Relaxed structures: Pm-3m NiAl(110) on P4/mmm BaNb4O6(001)

3 cells of NiAl(110) on 2 of BaNb4O6(001), with [1-10] along [100]; the film is strained by +3.5% and −2.5% in the plane and +0.7% along its normal. The learned potential PET-MAD placed the film on the substrate, for up to three pairs of terminations. DFT then relaxed up to 6 Å on each side of the interface, with the rest of the substrate held and the rest of the film rigid, and the same atoms of each slab alone.

The interface (18 Al, 4 Ba, 16 Nb, 18 Ni and 24 O atoms), relaxed in r2SCAN+rVV10:
80
Lattice="4.1809 0 0 0 8.3617 0 0 0 40.32" pbc="T T F"
O 2.086 2.09 6.717
O 2.086 6.27 6.717
Ba 0.002 0.001 6.825
Ba 0.002 4.182 6.825
O 2.088 -0.001 8.663
O 4.18 2.092 8.663
O 2.088 4.18 8.663
O 4.18 6.273 8.663
Nb 2.091 2.091 8.757
Nb 2.091 6.272 8.757
Nb 2.092 0.003 10.796
Nb 4.179 2.088 10.796
Nb 2.092 4.183 10.796
O 4.18 4.178 10.771
Nb 4.179 6.269 10.796
O 4.18 8.359 10.771
Nb 2.09 2.09 12.811
Nb 2.09 6.271 12.811
O 2.09 0 12.902
O 0 2.09 12.902
O 2.09 4.181 12.902
O 0 6.271 12.902
Ba 0 0 14.889
O 2.09 2.09 14.889
Ba 0 4.181 14.889
O 2.09 6.271 14.889
O 2.091 0.001 16.853
O 0.001 2.095 16.888
O 2.091 4.181 16.872
O 0.001 6.267 16.888
Nb 2.091 2.091 16.97
Nb 2.091 6.271 16.971
O 0.001 0 18.991
Nb 0.003 2.092 19
O 0.001 4.181 18.969
Nb 2.092 4.182 18.991
Nb 0.001 6.269 19
Nb 2.092 8.357 18.977
O 2.091 0.002 20.996
O 2.092 4.181 21.038
Nb 2.091 2.085 21.102
O 0.001 2.222 21.125
O 0.001 6.141 21.125
Nb 2.092 6.278 21.101
Al 0.002 2.714 23.221
Al 0.002 5.649 23.221
Ni 2.092 4.181 23.42
Al 0.002 0.001 23.544
Ni 2.092 1.442 23.618
Ni 2.093 6.92 23.618
Ni 0.002 4.181 25.329
Al 2.092 0.001 25.532
Ni 0.002 1.461 25.469
Al 2.093 2.83 25.495
Al 2.093 5.533 25.495
Ni 0.002 6.902 25.469
Al 0.001 0.001 27.496
Ni 2.091 1.411 27.508
Al 0.001 2.808 27.492
Ni 2.091 4.181 27.53
Al 0.001 5.555 27.492
Ni 2.091 6.952 27.508
Al 2.091 0.001 29.533
Ni 4.18 1.394 29.544
Al 2.091 2.788 29.533
Ni 4.18 4.181 29.544
Al 2.091 5.575 29.533
Ni 4.18 6.968 29.544
Ni 2.096 1.394 31.528
Ni 2.096 4.181 31.528
Ni 2.096 6.968 31.528
Al 0.005 0.001 31.581
Al 0.005 2.788 31.581
Al 0.005 5.575 31.581
Ni 0.005 1.394 33.526
Ni 0.005 4.181 33.526
Ni 0.005 6.969 33.526
Al 2.096 0.002 33.644
Al 2.096 2.789 33.644
Al 2.096 5.576 33.644

The strained slab of Pm-3m NiAl(110) alone (18 Al and 18 Ni atoms), relaxed in r2SCAN+rVV10:
36
Lattice="4.1809 0 0 0 8.3617 0 0 0 24" pbc="T T F"
Al 0.006 0.001 6.843
Al 0.006 2.788 6.843
Al 0.006 5.575 6.843
Ni 2.096 1.394 7.02
Ni 2.096 4.181 7.02
Ni 2.096 6.969 7.02
Al 2.096 0.001 8.953
Ni 0.006 1.394 8.951
Al 2.096 2.788 8.953
Ni 0.006 4.181 8.951
Al 2.096 5.575 8.953
Ni 0.006 6.969 8.951
Al 0.005 0 10.985
Ni 2.095 1.394 10.974
Al 0.005 2.788 10.985
Ni 2.095 4.181 10.974
Al 0.005 5.575 10.985
Ni 2.095 6.969 10.974
Al 2.095 0.001 13.011
Ni 0.004 1.394 13.021
Al 2.095 2.788 13.011
Ni 0.004 4.181 13.021
Al 2.095 5.575 13.011
Ni 0.004 6.968 13.021
Ni 2.1 1.394 15.005
Ni 2.1 4.181 15.005
Ni 2.1 6.968 15.005
Al 0.009 0.001 15.059
Al 0.009 2.788 15.059
Al 0.009 5.575 15.059
Ni 0.009 1.394 17.004
Ni 0.009 4.181 17.004
Ni 0.009 6.969 17.004
Al 2.1 0.002 17.121
Al 2.1 2.789 17.121
Al 2.1 5.576 17.121

The interface (18 Al, 4 Ba, 16 Nb, 18 Ni and 24 O atoms), relaxed in r2SCAN+rVV10:
80
Lattice="4.1809 0 0 0 8.3617 0 0 0 40.96" pbc="T T F"
O 2.089 0.001 6.563
O 0 2.088 6.566
O 2.089 4.181 6.563
O 0 6.269 6.566
Nb 2.097 2.096 6.685
Nb 2.097 6.277 6.685
Nb 0.002 2.088 8.619
Nb 2.094 4.172 8.62
Nb 0.002 6.269 8.619
Nb 2.094 8.353 8.62
O 0.003 4.178 8.725
O 0.003 8.359 8.725
Nb 2.092 2.09 10.706
Nb 2.092 6.271 10.706
O 2.091 -0.001 10.778
O 0 2.087 10.777
O 2.091 4.18 10.778
O 0 6.268 10.777
Ba 0 0 12.754
O 2.09 2.09 12.754
Ba 0 4.181 12.754
O 2.09 6.271 12.754
O 2.09 0 14.741
O 0 2.09 14.741
O 2.09 4.181 14.741
O 0 6.271 14.741
Nb 2.09 2.09 14.832
Nb 2.09 6.271 14.832
Nb 2.091 0.001 16.849
Nb 4.18 2.09 16.849
Nb 2.091 4.181 16.849
Nb 4.18 6.271 16.847
O 0 0 16.86
O 0 4.181 16.86
Nb 2.091 2.09 18.948
O 2.09 0.001 18.965
O 0 2.091 18.965
O 2.09 4.181 18.966
O 0 6.271 18.963
Nb 2.091 6.271 18.951
O 2.09 2.091 20.893
O 2.091 6.273 20.885
Ba 0.003 0.006 21.047
Ba 0.002 4.17 21.047
Al 2.093 2.077 24.061
Al 2.093 4.868 24.185
Al 2.092 7.647 24.183
Ni 0.002 0.688 24.268
Ni 0.002 3.466 24.268
Ni 0.002 6.258 24.283
Ni 2.093 0.702 26.225
Al 0.003 2.077 26.227
Ni 2.093 3.451 26.225
Al 0.002 4.86 26.232
Ni 2.093 6.258 26.24
Al 0.002 7.656 26.231
Ni 0.002 0.685 28.257
Al 2.093 2.077 28.263
Ni 0.002 3.468 28.257
Al 2.093 4.86 28.258
Ni 0.002 6.258 28.253
Al 2.093 7.655 28.258
Ni 2.091 0.683 30.296
Al 0.001 2.077 30.285
Ni 2.091 3.47 30.296
Al 0.001 4.864 30.285
Ni 2.091 6.258 30.296
Al 0.001 7.652 30.285
Ni 0.006 0.683 32.279
Al 2.097 2.077 32.333
Ni 0.006 3.47 32.279
Al 2.097 4.864 32.333
Ni 0.006 6.257 32.279
Al 2.097 7.652 32.333
Ni 2.097 0.683 34.278
Ni 2.097 3.47 34.278
Ni 2.097 6.258 34.278
Al 0.006 2.078 34.395
Al 0.006 4.865 34.395
Al 0.006 7.652 34.395
